Relaxed point defects in Cu2HgSiSe4 (Pmn21)

Each is one defect in a periodic cell, named by the atoms that it adds and removes. Nearby atoms may have rearranged, and its site needn't be the most stable one. Unless it was free, the lattice is the bulk crystal's, which may come from another functional.

One Se vacancy (Cu12Hg6Se23Si6, charge +2), relaxed in r2SCAN:
47
Lattice="0 6.8095 -6.5886 8.035 0 -6.5886 -8.035 -6.8095 -6.5886" pbc="T T T"
Se -0.02 -2.351 -17.109
Cu -1.997 -1.067 -16.505
Se -0.047 -4.862 -14.272
Se -0.038 2.065 -14.247
Se 2.179 -1.157 -14.11
Se -2.255 -1.019 -14.126
Se 4.003 2.395 -13.806
Hg -0.178 -2.398 -13.336
Cu 2.031 1.117 -13.323
Si -4.029 -2.198 -13.239
Si 4 4.647 -13.204
Cu -1.933 1.148 -13.075
Se -3.909 -1.812 -10.97
Se 3.95 -2.017 -10.924
Se 1.91 1.179 -10.892
Se 4.024 4.908 -10.929
Se -1.94 -5.601 -10.761
Se 0.348 -2.39 -10.689
Se -1.662 0.881 -10.722
Se -0.009 4.444 -10.398
Si 0.092 2.171 -9.931
Hg 4.091 2.473 -9.863
Cu 2.019 5.673 -9.879
Hg -4.258 -4.333 -9.825
Cu -5.883 -1.895 -9.773
Cu -1.736 -1.632 -9.789
Cu 2.104 -0.958 -9.824
Hg -3.382 2.573 -9.743
Si -0.831 -3.982 -9.629
Se 0.01 1.925 -7.655
Se -2.194 -1.131 -7.48
Se 2.175 -1.08 -7.454
Se 5.817 -1.049 -7.488
Se 2.143 5.631 -7.478
Cu -5.934 -5.672 -7.286
Se 4.015 2.376 -7.217
Se -3.953 -4.481 -7.118
Si -4.036 -2.231 -6.628
Cu -2.049 1.148 -6.624
Cu 2.024 1.177 -6.623
Cu 5.976 1.178 -6.56
Hg -0.118 4.359 -6.592
Hg 0.012 -2.363 -6.416
Se -1.864 1.04 -4.232
Se 1.743 1.089 -4.249
Si -0.081 2.201 -3.385
Cu -2.073 -1.197 -3.293

One Se vacancy (Cu12Hg6Se23Si6, charge -2), relaxed in r2SCAN:
47
Lattice="0 6.8095 -6.5886 8.035 0 -6.5886 -8.035 -6.8095 -6.5886" pbc="T T T"
Se 1.793 1.165 -17.507
Se 0.046 -2.291 -17.086
Cu -1.971 -1.068 -16.505
Se 0.001 -4.736 -14.272
Se -2.225 -0.936 -14.098
Se 2.232 -0.923 -14.108
Se 4.058 2.395 -13.771
Hg -0.05 2.428 -13.531
Hg 0.017 -2.238 -13.171
Si -4.02 -2.129 -13.232
Si 3.979 4.668 -13.239
Cu -2.278 1.173 -12.916
Cu 2.205 1.176 -12.927
Se -1.769 -5.675 -10.863
Se -3.997 -1.916 -10.947
Se 3.993 -1.89 -10.949
Se 4.045 4.912 -10.945
Se 0.016 4.456 -10.667
Se 0.017 -2.296 -10.57
Se -1.871 1.11 -10.576
Se 1.808 1.099 -10.605
Hg -3.931 -4.446 -9.966
Cu -5.986 -1.023 -9.935
Si -0.021 2.341 -9.892
Hg -4.16 2.428 -9.872
Hg 4.033 2.458 -9.887
Cu 1.965 5.627 -9.937
Si 0.029 -4.529 -9.769
Cu -1.969 -1.191 -9.78
Cu 1.991 -1.215 -9.774
Se 0.006 2.031 -7.597
Se 5.81 -1.039 -7.546
Se 2.192 5.747 -7.53
Se -2.039 -1.231 -7.396
Se 2.056 -1.248 -7.386
Se -4.037 -4.326 -7.269
Se 3.987 2.428 -7.199
Cu -6.006 -5.589 -6.714
Si -3.976 -2.082 -6.657
Cu 2.002 1.052 -6.671
Cu 6 1.228 -6.654
Cu -2.002 1.063 -6.636
Hg -0.059 4.483 -6.591
Se -1.811 1.125 -4.202
Se 1.82 1.129 -4.234
Cu -1.936 -1.178 -3.357
Si 0.016 2.257 -3.376

One Se vacancy (Cu12Hg6Se23Si6, charge +1, atomic moments summing to 0.7 μB), loosely relaxed in r2SCAN:
47
Lattice="0 6.8095 -6.5886 8.035 0 -6.5886 -8.035 -6.8095 -6.5886" pbc="T T T"
Se -0.025 -2.36 -17.101
Cu -1.998 -1.072 -16.503
Se -0.035 -4.844 -14.267
Se 0.011 1.996 -14.29
Se 2.19 -1.171 -14.11
Se -2.236 -1.032 -14.125
Se 4.022 2.386 -13.808
Cu 2.049 1.112 -13.319
Hg -0.165 -2.394 -13.212
Si -4.02 -2.187 -13.241
Si 3.997 4.637 -13.215
Cu -1.896 1.163 -13.099
Se -3.934 -1.8 -10.977
Se 3.955 -1.972 -10.938
Se 1.902 1.17 -10.89
Se 4.024 4.894 -10.94
Se -1.9 -5.65 -10.795
Se -1.678 0.922 -10.735
Se 0.331 -2.414 -10.637
Se 0.008 4.454 -10.429
Hg -4.184 -4.393 -9.879
Si 0.085 2.185 -9.946
Hg 4.053 2.467 -9.855
Cu 2.024 5.672 -9.888
Cu -5.887 -1.949 -9.757
Cu -1.789 -1.577 -9.788
Cu 2.078 -0.975 -9.818
Hg -3.392 2.622 -9.758
Si -1.069 -3.893 -9.529
Se 0.026 1.946 -7.665
Se -2.179 -1.08 -7.454
Se 5.817 -1.061 -7.502
Se 2.149 5.64 -7.492
Se 2.163 -1.101 -7.449
Cu -5.916 -5.657 -7.296
Se 4.017 2.38 -7.209
Se -3.933 -4.471 -7.126
Si -4.012 -2.215 -6.641
Cu -2.016 1.188 -6.588
Cu 2.028 1.162 -6.636
Cu 5.986 1.173 -6.578
Hg -0.109 4.373 -6.586
Hg -0.026 -2.485 -6.466
Se 1.738 1.09 -4.257
Se -1.868 1.053 -4.202
Si -0.074 2.197 -3.372
Cu -2.05 -1.209 -3.304

One Se vacancy (Cu12Hg6Se23Si6, charge -1, atomic moments summing to 0.6 μB), relaxed in r2SCAN:
47
Lattice="0 6.8095 -6.5886 8.035 0 -6.5886 -8.035 -6.8095 -6.5886" pbc="T T T"
Se 1.799 1.17 -17.443
Se 0.029 -2.293 -17.067
Cu -1.996 -1.087 -16.488
Se 0.012 -4.751 -14.244
Se -2.203 -0.969 -14.08
Se 2.194 -0.947 -14.071
Hg -0.019 2.35 -13.801
Se 4.074 2.405 -13.77
Hg 0.002 -2.29 -13.151
Si -4.032 -2.133 -13.223
Si 3.984 4.683 -13.239
Cu -2.275 1.17 -12.961
Cu 2.226 1.178 -12.943
Se -4.016 -1.897 -10.936
Se 4.004 -1.888 -10.938
Se 4.032 4.904 -10.939
Se -1.797 -5.665 -10.813
Se 0.016 4.442 -10.728
Se -1.834 1.118 -10.641
Se 1.801 1.109 -10.631
Se 0.011 -2.267 -10.512
Hg -4.019 -4.411 -9.958
Si 0.008 -4.509 -9.903
Cu -6.015 -1.05 -9.894
Si -0.008 2.357 -9.897
Hg 4.049 2.449 -9.877
Hg -4.081 2.457 -9.865
Cu 1.947 5.613 -9.938
Cu 2.022 -1.181 -9.765
Cu -2.002 -1.144 -9.784
Se 0.005 2.027 -7.608
Se 5.831 -1.03 -7.528
Se 2.189 5.753 -7.524
Se -2.048 -1.21 -7.4
Se 2.057 -1.238 -7.379
Se -4.034 -4.315 -7.265
Se 3.992 2.423 -7.187
Cu -5.989 -5.593 -6.684
Cu 2.005 1.061 -6.668
Si -3.973 -2.07 -6.648
Cu -1.998 1.069 -6.605
Cu 6.007 1.232 -6.634
Hg -0.056 4.469 -6.571
Se -1.803 1.109 -4.179
Se 1.804 1.114 -4.228
Si 0.012 2.257 -3.357
Cu -1.911 -1.196 -3.343

One Hg vacancy (Cu12Hg5Se24Si6, charge -2), relaxed in r2SCAN:
47
Lattice="0 6.8095 -6.5886 8.035 0 -6.5886 -8.035 -6.8095 -6.5886" pbc="T T T"
Se 1.791 1.103 -17.404
Se 0.009 -2.353 -17.057
Cu -2.016 -1.152 -16.39
Se -0.011 -4.577 -14.186
Se 0.015 1.945 -14.248
Se -2.119 -1.179 -14.006
Se 2.099 -1.215 -14.009
Se 4.015 2.363 -13.798
Cu 2.026 1.05 -13.251
Si -3.987 -2.138 -13.238
Cu -2.031 1.089 -13.204
Si 4.021 4.614 -13.231
Se 4.027 -1.954 -10.951
Se -4.043 -1.937 -10.936
Se 4.028 4.832 -10.942
Se -1.797 -5.739 -10.772
Se -1.811 1.06 -10.778
Se 1.823 1.099 -10.816
Se 0.016 -2.404 -10.719
Se 0.037 4.444 -10.506
Si 0.002 -4.514 -9.954
Cu 1.936 -1.213 -9.955
Hg -3.976 -4.407 -9.862
Cu -1.926 -1.25 -9.928
Si 0.005 2.195 -9.942
Hg -4.046 2.376 -9.908
Cu 2.029 5.677 -9.894
Cu -6.03 -1.128 -9.814
Hg 4.027 2.363 -9.824
Se 0 1.99 -7.654
Se -2.191 -1.086 -7.52
Se 2.205 -1.111 -7.529
Se 5.845 -1.062 -7.499
Se 2.18 5.746 -7.49
Se -3.997 -4.442 -7.189
Se 4.021 2.385 -7.169
Cu -6.1 -5.589 -6.658
Si -4.06 -2.168 -6.67
Hg -0.045 -2.432 -6.611
Cu -2.025 1.161 -6.579
Cu 2.013 1.151 -6.632
Cu 6.096 1.203 -6.599
Hg 0.007 4.449 -6.508
Se -1.795 1.085 -4.182
Se 1.814 1.123 -4.211
Cu -1.979 -1.176 -3.31
Si 0.009 2.207 -3.243

One Hg vacancy (Cu12Hg5Se24Si6, charge -1, atomic moments summing to 0.9 μB), relaxed in r2SCAN:
47
Lattice="0 6.8095 -6.5886 8.035 0 -6.5886 -8.035 -6.8095 -6.5886" pbc="T T T"
Se 1.792 1.102 -17.395
Se 0.015 -2.36 -17.075
Cu -2.003 -1.162 -16.402
Se -0.004 -4.554 -14.174
Se 0.013 1.954 -14.24
Se -2.129 -1.166 -14.016
Se 2.098 -1.215 -14.012
Se 4.013 2.365 -13.794
Cu 2.028 1.049 -13.256
Si -3.985 -2.148 -13.237
Cu -2.038 1.096 -13.211
Si 4.024 4.614 -13.229
Se 4.019 -1.955 -10.943
Se -4.034 -1.936 -10.925
Se 4.03 4.834 -10.932
Se -1.799 -5.739 -10.77
Se -1.805 1.061 -10.78
Se 1.818 1.094 -10.816
Se 0.014 -2.409 -10.746
Se 0.034 4.446 -10.509
Cu 1.923 -1.222 -9.955
Si -0.002 -4.517 -9.949
Hg -3.983 -4.426 -9.867
Cu -1.911 -1.252 -9.927
Si 0.009 2.2 -9.935
Hg -4.039 2.369 -9.898
Cu 2.027 5.672 -9.892
Cu -6.031 -1.137 -9.818
Hg 4.021 2.353 -9.826
Se -0.001 1.989 -7.644
Se -2.193 -1.082 -7.516
Se 2.21 -1.104 -7.527
Se 5.843 -1.054 -7.499
Se 2.182 5.746 -7.485
Se -4.006 -4.441 -7.191
Se 4.028 2.379 -7.168
Cu -6.104 -5.589 -6.659
Si -4.061 -2.167 -6.667
Hg -0.036 -2.418 -6.614
Cu -2.026 1.164 -6.577
Cu 2.015 1.156 -6.633
Cu 6.109 1.209 -6.605
Hg -0.006 4.45 -6.53
Se -1.798 1.087 -4.175
Se 1.811 1.121 -4.207
Cu -1.982 -1.177 -3.314
Si 0.009 2.204 -3.238

One Si vacancy (Cu12Hg6Se24Si5, charge -4), loosely relaxed in r2SCAN:
47
Lattice="0 6.8095 -6.5886 8.035 0 -6.5886 -8.035 -6.8095 -6.5886" pbc="T T T"
Se 1.651 1.107 -17.446
Se 0.029 -2.374 -17.046
Cu -2.005 -1.098 -16.553
Se -0.021 1.958 -14.411
Se -0.001 -4.803 -14.222
Se 2.204 -1.084 -14.153
Se -2.208 -1.054 -14.128
Se 3.97 2.364 -13.803
Si 3.983 4.592 -13.261
Si -3.969 -2.189 -13.214
Cu 1.841 1.18 -13.227
Cu -1.882 1.227 -13.144
Hg 0.006 -2.25 -12.878
Se 3.954 -1.93 -10.952
Se 4.023 4.823 -10.976
Se -3.972 -2.016 -10.948
Se -1.592 -5.78 -10.843
Se 1.806 1.14 -10.8
Se -1.851 1.171 -10.728
Se 0.035 4.49 -10.455
Se -0.009 -2.406 -10.37
Cu -5.975 -1.053 -10.024
Hg -4.311 2.235 -9.987
Hg -3.568 -4.564 -9.865
Cu -1.912 -1.113 -9.928
Cu 1.879 -1.13 -9.911
Si -0.011 2.231 -9.909
Hg 3.979 2.398 -9.854
Cu 2.051 5.685 -9.913
Se 0.002 1.99 -7.619
Se -2.193 -1.073 -7.486
Se 2.176 -1.11 -7.484
Se 5.828 -1.128 -7.545
Se 2.228 5.696 -7.511
Se -4 -4.411 -7.204
Se 4.027 2.36 -7.199
Cu -5.97 -5.665 -6.571
Si -4.04 -2.157 -6.648
Cu 2.009 1.133 -6.578
Cu -2.07 1.179 -6.588
Hg -0.103 -2.722 -6.532
Cu 5.978 1.089 -6.54
Hg 0.003 4.476 -6.517
Se -1.814 1.091 -4.186
Se 1.868 1.151 -4.17
Cu -2.032 -1.194 -3.352
Si 0.029 2.186 -3.303

One Si vacancy (Cu12Hg6Se24Si5, charge -3, atomic moments summing to 0.8 μB), loosely relaxed in r2SCAN:
47
Lattice="0 6.8095 -6.5886 8.035 0 -6.5886 -8.035 -6.8095 -6.5886" pbc="T T T"
Se 1.679 1.055 -17.491
Se 0.023 -2.391 -17.061
Cu -2.007 -1.102 -16.563
Se -0.032 1.947 -14.415
Se 0.001 -4.773 -14.248
Se 2.2 -1.08 -14.147
Se -2.209 -1.047 -14.129
Se 3.953 2.368 -13.797
Si 3.985 4.605 -13.256
Si -3.969 -2.181 -13.215
Cu 1.828 1.183 -13.213
Cu -1.88 1.224 -13.126
Hg -0.003 -2.22 -12.891
Se 4.02 4.818 -10.964
Se -1.592 -5.795 -10.862
Se -3.956 -1.99 -10.93
Se 3.949 -1.941 -10.941
Se 1.791 1.138 -10.786
Se -1.868 1.16 -10.714
Se 0.029 4.489 -10.454
Se -0.002 -2.447 -10.387
Cu -5.98 -1.09 -10.014
Hg -3.554 -4.537 -9.858
Cu -1.883 -1.125 -9.917
Cu 1.867 -1.144 -9.913
Si -0.02 2.235 -9.895
Hg -4.332 2.275 -9.948
Hg 3.991 2.382 -9.851
Cu 2.046 5.68 -9.902
Se 0.001 1.982 -7.607
Se -2.189 -1.077 -7.476
Se 2.174 -1.109 -7.482
Se 5.83 -1.107 -7.534
Se 2.22 5.701 -7.495
Se -3.989 -4.407 -7.204
Se 4.03 2.369 -7.188
Cu -6.004 -5.627 -6.624
Si -4.038 -2.155 -6.645
Cu 2.017 1.132 -6.577
Cu 6.018 1.136 -6.565
Cu -2.083 1.186 -6.601
Hg -0.085 -2.73 -6.527
Hg -0.014 4.456 -6.532
Se -1.812 1.08 -4.198
Se 1.898 1.147 -4.167
Cu -2.036 -1.192 -3.342
Si 0.04 2.17 -3.331

One interstitial Se atom (Cu12Hg6Se25Si6, charge -2), loosely relaxed in r2SCAN:
49
Lattice="0 6.8095 -6.5886 8.035 0 -6.5886 -8.035 -6.8095 -6.5886" pbc="T T T"
Se 1.721 1.045 -17.457
Se 0.002 -2.48 -16.976
Cu -1.993 -1.195 -16.581
Se -2.287 -1.259 -14.201
Se 0.024 1.988 -14.218
Se 4.012 2.407 -13.761
Se 1.587 -3.088 -13.329
Si -4.02 -2.277 -13.205
Si 4.033 4.609 -13.187
Cu -1.755 0.832 -13.064
Cu 1.979 1.085 -13.142
Hg 0.236 -0.963 -12.894
Se -4.02 -2.036 -10.936
Se 3.981 -1.944 -10.935
Se 3.986 4.813 -10.904
Se -1.829 -5.748 -10.787
Se 1.825 1.076 -10.727
Se -1.867 1.051 -10.648
Se 0.04 4.408 -10.372
Se -0.105 -2.388 -10.278
Cu -6.107 -1.21 -9.963
Si -0.025 -4.6 -9.914
Cu 1.957 -1.263 -9.893
Si -0.013 2.171 -9.866
Hg -4.246 2.445 -9.865
Hg 4.1 2.351 -9.856
Cu 2.026 5.654 -9.785
Hg -3.985 -4.45 -9.733
Cu -2.079 -1.171 -9.65
Se -4.984 -0.48 -8.02
Se 7.955 1.27 -7.823
Se -0.019 1.935 -7.587
Se 2.249 -1.117 -7.488
Se 5.828 -1.106 -7.461
Se 2.212 5.705 -7.386
Se -2.103 -1.221 -7.269
Se 3.958 2.294 -7.199
Se -3.7 -4.598 -7.123
Cu -5.929 -5.451 -6.73
Si -4.303 -2.247 -6.678
Cu -2.069 1.113 -6.636
Cu 1.974 1.099 -6.583
Cu 5.956 1.215 -6.574
Hg 0.051 -2.303 -6.488
Hg -0.009 4.436 -6.502
Se -1.836 1.015 -4.272
Se 1.867 1.066 -4.211
Cu -2.025 -1.221 -3.308
Si -0.008 2.045 -3.311

One interstitial Se atom (Cu12Hg6Se25Si6, charge -1, atomic moments summing to 0.7 μB), loosely relaxed in r2SCAN:
49
Lattice="0 6.8095 -6.5886 8.035 0 -6.5886 -8.035 -6.8095 -6.5886" pbc="T T T"
Se 1.77 1.119 -17.482
Se 0.033 -2.44 -16.991
Cu -1.991 -1.215 -16.579
Se 2.908 -0.481 -14.476
Se -0.12 -5.424 -14.355
Se -2.246 -1.341 -14.193
Se -0.013 1.992 -14.245
Se 1.684 -3.114 -13.657
Se 3.984 2.4 -13.744
Si -4.029 -2.272 -13.186
Si 4.021 4.616 -13.185
Cu -1.72 0.746 -13.078
Cu 1.888 1.135 -13.074
Hg 0.24 -1.089 -12.813
Se 3.957 -1.956 -10.951
Se -4.016 -2.056 -10.905
Se 3.978 4.817 -10.902
Se -1.815 -5.762 -10.774
Se -1.849 1.045 -10.662
Se 1.832 1.112 -10.695
Se 0.022 4.418 -10.382
Se -0.077 -2.367 -10.304
Cu -6.049 -1.125 -9.999
Si -0.012 -4.6 -9.941
Cu 1.962 -1.213 -9.908
Si -0.018 2.179 -9.849
Hg -4.157 2.438 -9.833
Hg 4.132 2.376 -9.825
Cu 2.013 5.663 -9.796
Hg -3.978 -4.492 -9.711
Cu -2.08 -1.173 -9.695
Se -0.051 1.956 -7.573
Se 2.226 -1.119 -7.489
Se 5.814 -1.098 -7.476
Se 2.203 5.703 -7.396
Se -2.106 -1.217 -7.317
Se 3.92 2.3 -7.178
Se -3.651 -4.668 -7.089
Cu -5.943 -5.462 -6.754
Si -4.181 -2.282 -6.674
Cu -2.095 1.104 -6.637
Cu 1.938 1.099 -6.578
Hg 0.058 -2.346 -6.48
Cu 5.906 1.19 -6.546
Hg -0.027 4.446 -6.497
Se -1.83 1.02 -4.257
Se 1.856 1.076 -4.195
Cu -2.04 -1.222 -3.312
Si -0.009 2.083 -3.312

One interstitial Cu atom (Cu13Hg6Se24Si6, charge +1), relaxed in r2SCAN:
49
Lattice="0 6.8095 -6.5886 8.035 0 -6.5886 -8.035 -6.8095 -6.5886" pbc="T T T"
Se 1.873 1.091 -17.371
Se -0.006 -2.373 -17.053
Cu -2.025 -1.189 -16.493
Se 0.054 -4.982 -14.281
Se 0.06 1.883 -14.211
Se 2.332 -1.122 -14.109
Se -2.344 -1.007 -14.12
Se 4.046 2.349 -13.773
Hg -0.571 -2.661 -13.292
Si -4.113 -2.203 -13.222
Cu 2.068 1.102 -13.167
Cu -1.988 1.203 -13.161
Si 4.033 4.593 -13.215
Cu 1.623 -2.025 -12.081
Se 4.051 -1.987 -10.978
Se -4.021 -1.973 -10.94
Se 3.995 4.841 -10.936
Se -1.783 -5.744 -10.76
Se -1.774 1.094 -10.791
Se 1.865 1.128 -10.774
Se 0.018 4.457 -10.485
Se -0.001 -2.388 -10.429
Si 0.049 -4.666 -9.894
Hg -4.011 -4.433 -9.88
Cu -6.053 -1.193 -9.939
Cu -2.023 -1.113 -9.912
Si 0.036 2.221 -9.918
Cu 2.003 5.67 -9.881
Cu 2.048 -1.113 -9.837
Hg -3.947 2.365 -9.824
Hg 4.093 2.412 -9.849
Se 0.035 1.992 -7.643
Se -2.048 -1.094 -7.523
Se 2.213 -1.119 -7.473
Se 5.823 -1.06 -7.492
Se 2.133 5.722 -7.477
Se -3.964 -4.452 -7.22
Se 4.035 2.362 -7.19
Si -3.869 -2.204 -6.693
Cu -5.968 -5.618 -6.58
Cu 2.026 1.143 -6.647
Cu -1.984 1.16 -6.619
Cu 6.037 1.202 -6.55
Hg 0.051 -2.481 -6.54
Hg -0.076 4.422 -6.549
Se -1.805 1.068 -4.231
Se 1.84 1.095 -4.247
Si 0.017 2.177 -3.383
Cu -1.969 -1.143 -3.28

One interstitial Hg atom (Cu12Hg7Se24Si6, charge +2), relaxed in r2SCAN:
49
Lattice="0 6.8095 -6.5886 8.035 0 -6.5886 -8.035 -6.8095 -6.5886" pbc="T T T"
Se 1.87 1.144 -17.277
Se 0.017 -2.324 -17.007
Cu -2.045 -1.2 -16.484
Se 0.064 -5.143 -14.377
Se 0.058 1.868 -14.151
Se -2.36 -0.974 -14.106
Se 2.463 -1.037 -14.124
Se 4.081 2.369 -13.751
Hg -1.127 -3.058 -13.34
Si -4.162 -2.13 -13.207
Si 4.022 4.615 -13.2
Cu 2.113 1.134 -13.135
Cu -1.976 1.207 -13.113
Hg 1.584 -2.857 -12.404
Se 4.194 -1.905 -10.989
Se -4.023 -1.955 -10.925
Se 3.964 4.847 -10.918
Se -1.783 1.138 -10.756
Se 1.842 1.053 -10.762
Se -1.803 -5.764 -10.749
Se 0.087 4.475 -10.475
Se -0.109 -2.407 -10.398
Cu 2.036 -1.312 -10.028
Hg -4.03 -4.434 -9.924
Cu -6.015 -1.163 -9.879
Cu -2.058 -1.049 -9.88
Si 0.061 2.239 -9.915
Hg 4.037 2.376 -9.892
Si -0.012 -4.663 -9.818
Hg -3.901 2.482 -9.784
Cu 2.013 5.762 -9.813
Se 2.243 -1.137 -7.585
Se 0.048 2.092 -7.634
Se -1.896 -1.052 -7.516
Se 5.814 -1.015 -7.458
Se 2.113 5.849 -7.409
Se -3.882 -4.391 -7.248
Se 3.932 2.418 -7.208
Si -3.716 -2.123 -6.707
Cu 1.969 1.073 -6.697
Cu -1.935 1.195 -6.615
Cu 5.941 1.244 -6.552
Cu -5.945 -5.43 -6.484
Hg 0.187 -2.481 -6.507
Hg -0.08 4.507 -6.509
Se 1.845 1.114 -4.294
Se -1.798 1.1 -4.232
Si 0.033 2.213 -3.438
Cu -1.863 -1.097 -3.237

One interstitial Hg atom (Cu12Hg7Se24Si6, charge +1, atomic moments summing to 0.7 μB), relaxed in r2SCAN:
49
Lattice="0 6.8095 -6.5886 8.035 0 -6.5886 -8.035 -6.8095 -6.5886" pbc="T T T"
Se 1.835 1.133 -17.31
Se 0.023 -2.361 -17.007
Cu -2.008 -1.183 -16.494
Se 0.038 -5.288 -14.444
Se 2.507 -0.964 -14.183
Se -2.345 -0.985 -14.125
Se 0.061 1.837 -14.134
Se 4.071 2.382 -13.758
Hg -1.035 -3.049 -13.228
Si -4.127 -2.14 -13.229
Si 4.042 4.623 -13.206
Cu 2.112 1.146 -13.116
Cu -1.993 1.188 -13.125
Hg 1.563 -2.844 -12.391
Se 4.178 -1.91 -10.978
Se -4.017 -1.957 -10.944
Se 4.001 4.856 -10.926
Se -1.795 -5.731 -10.752
Se -1.803 1.15 -10.759
Se 1.838 1.06 -10.75
Se 0.081 4.473 -10.489
Se -0.101 -2.358 -10.179
Cu 2.05 -1.316 -10.014
Hg -4.041 -4.429 -9.905
Cu -6.018 -1.164 -9.912
Cu -2.084 -1.03 -9.861
Si 0.046 2.24 -9.921
Hg 4.036 2.39 -9.892
Si -0.01 -4.622 -9.797
Hg -3.973 2.456 -9.803
Cu 2.03 5.724 -9.842
Se 2.257 -1.125 -7.564
Se 0.036 2.086 -7.641
Se -1.924 -1.045 -7.481
Se 5.837 -1.012 -7.451
Se 2.145 5.829 -7.441
Se -3.899 -4.388 -7.24
Se 3.945 2.406 -7.216
Si -3.766 -2.106 -6.705
Cu 1.969 1.092 -6.696
Cu -1.95 1.206 -6.625
Cu 5.968 1.279 -6.562
Cu -5.974 -5.426 -6.527
Hg 0.162 -2.495 -6.543
Hg -0.036 4.508 -6.506
Se -1.824 1.099 -4.258
Se 1.849 1.098 -4.307
Si 0.023 2.167 -3.433
Cu -1.866 -1.087 -3.243

One interstitial Si atom (Cu12Hg6Se24Si7, charge +2), relaxed in r2SCAN:
49
Lattice="0 6.8095 -6.5886 8.035 0 -6.5886 -8.035 -6.8095 -6.5886" pbc="T T T"
Si -0.018 0.071 -18.813
Se 1.849 1.211 -17.314
Se 0.041 -2.471 -17.084
Cu -1.885 -1.152 -16.555
Se 0.003 -4.669 -14.219
Se 0.001 1.989 -14.202
Se -2.173 -1.064 -14.142
Se 2.217 -1.085 -14.137
Se 4.014 2.362 -13.76
Si -3.96 -2.2 -13.246
Cu 2.008 1.144 -13.234
Cu -2.045 1.175 -13.218
Si 3.979 4.609 -13.194
Hg 0.002 -2.134 -13.069
Se -3.995 -1.855 -10.974
Se 3.947 -1.935 -10.97
Se 4.073 4.871 -10.922
Se -1.769 1.074 -10.835
Se 1.862 1.121 -10.832
Se -1.851 -5.635 -10.712
Se 0.035 4.46 -10.468
Se 0.021 -2.282 -10.444
Cu -6.082 -1.133 -9.967
Si 0.048 2.206 -9.971
Si 0.001 -4.496 -9.856
Cu -1.993 -1.134 -9.866
Cu 2.003 -1.09 -9.859
Hg 4.028 2.424 -9.854
Cu 2.049 5.64 -9.925
Hg -4.376 -4.17 -9.824
Hg -3.626 2.606 -9.739
Se 0.004 1.891 -7.685
Se 5.774 -1.104 -7.552
Se -2.214 -1.087 -7.497
Se 2.172 -1.118 -7.473
Se 2.268 5.697 -7.545
Se -4.047 -4.465 -7.224
Se 4.028 2.351 -7.183
Si -4.033 -2.208 -6.653
Hg -0.016 4.263 -6.659
Cu -6.075 -5.66 -6.589
Cu 2.021 1.136 -6.647
Cu -2.034 1.156 -6.578
Cu 6.057 1.162 -6.606
Hg -0.057 -2.359 -6.532
Se -1.855 1.027 -4.184
Se 1.798 1.055 -4.249
Cu -2.023 -1.247 -3.355
Si -0.031 2.096 -3.36

One interstitial Si atom (Cu12Hg6Se24Si7, charge +1, atomic moments summing to 0.7 μB), loosely relaxed in r2SCAN:
49
Lattice="0 6.8095 -6.5886 8.035 0 -6.5886 -8.035 -6.8095 -6.5886" pbc="T T T"
Si -0.016 -0.163 -18.933
Se 1.887 1.213 -17.283
Se 0.018 -2.419 -16.982
Cu -1.934 -1.13 -16.541
Se 0.013 -4.772 -14.203
Se -0.008 1.982 -14.204
Se -2.094 -1.061 -14.102
Se 2.23 -1.074 -14.125
Se 4.004 2.38 -13.747
Si -3.905 -2.168 -13.242
Cu -2.066 1.192 -13.205
Cu 2.004 1.153 -13.211
Si 3.934 4.632 -13.215
Hg 0.05 -2.221 -13.09
Se -4.007 -1.861 -10.97
Se 3.962 -1.92 -10.95
Se 4.054 4.857 -10.939
Se -1.789 1.086 -10.82
Se 1.852 1.127 -10.814
Se -1.901 -5.629 -10.681
Se 0.029 4.461 -10.468
Se 0.021 -2.312 -10.446
Cu -6.075 -1.125 -9.969
Si 0.027 2.205 -9.963
Cu 2.036 5.682 -9.987
Si -0.006 -4.533 -9.871
Cu -1.994 -1.139 -9.875
Cu 1.995 -1.093 -9.854
Hg -4.203 -4.251 -9.82
Hg 4.037 2.413 -9.835
Hg -3.796 2.524 -9.781
Se -0.004 1.879 -7.686
Se 5.627 -1.024 -7.612
Se 2.43 5.769 -7.628
Se -2.217 -1.076 -7.493
Se 2.108 -1.091 -7.458
Se -4.077 -4.449 -7.178
Se 4.065 2.376 -7.168
Hg 0.014 4.303 -6.814
Si -4.032 -2.192 -6.629
Cu -2.043 1.164 -6.572
Cu 2.034 1.189 -6.647
Cu -6.071 -5.727 -6.522
Hg -0.07 -2.366 -6.54
Cu 6.063 1.114 -6.536
Se 1.806 1.12 -4.251
Se -1.83 1.07 -4.187
Cu -2.003 -1.203 -3.382
Si -0.011 2.154 -3.347

Se in place of one Cu atom (Cu11Hg6Se25Si6, charge +1), relaxed in r2SCAN:
48
Lattice="0 6.8095 -6.5886 8.035 0 -6.5886 -8.035 -6.8095 -6.5886" pbc="T T T"
Se -0.019 -2.339 -17.135
Se 1.952 1.179 -16.813
Cu -2.016 -1.172 -16.486
Se 0.109 -4.932 -14.386
Se -0.016 2.052 -14.185
Se -2.232 -1.085 -14.101
Se 2.095 -1.176 -14.035
Se 3.997 2.398 -13.777
Si -4.034 -2.255 -13.25
Cu 1.994 1.119 -13.283
Hg -0.222 -2.642 -13.191
Cu -1.993 1.156 -13.201
Si 3.973 4.648 -13.219
Se -5.468 0.9 -12.499
Se -4.047 -1.995 -10.952
Se 3.949 -1.901 -10.976
Se 1.854 1.138 -10.859
Se 3.978 4.895 -10.939
Se -1.798 -5.738 -10.806
Se -1.759 1.043 -10.833
Se -0.014 -2.343 -10.545
Se -0.009 4.476 -10.481
Hg -4.128 -4.477 -10.043
Si 0.045 2.212 -9.983
Si -0.091 -4.542 -9.871
Cu -2.034 -1.188 -9.925
Cu 1.943 -1.104 -9.93
Hg 4.046 2.424 -9.888
Cu 1.974 5.726 -9.906
Cu -6.047 -1.253 -9.844
Hg -3.51 2.67 -9.745
Se 0.031 1.936 -7.703
Se -2.23 -1.022 -7.55
Se 2.159 -1.111 -7.535
Se 5.779 -1.033 -7.528
Se 2.115 5.506 -7.53
Se -3.865 -4.337 -7.319
Se 4.089 2.324 -7.224
Si -4.038 -2.129 -6.668
Cu 2.062 1.142 -6.71
Cu -2.018 1.224 -6.638
Cu 6.156 1.241 -6.624
Hg -0.261 4.313 -6.581
Hg -0.078 -2.291 -6.54
Se -1.864 1.068 -4.267
Se 1.735 1.1 -4.328
Si -0.079 2.223 -3.42
Cu -2.044 -1.179 -3.324
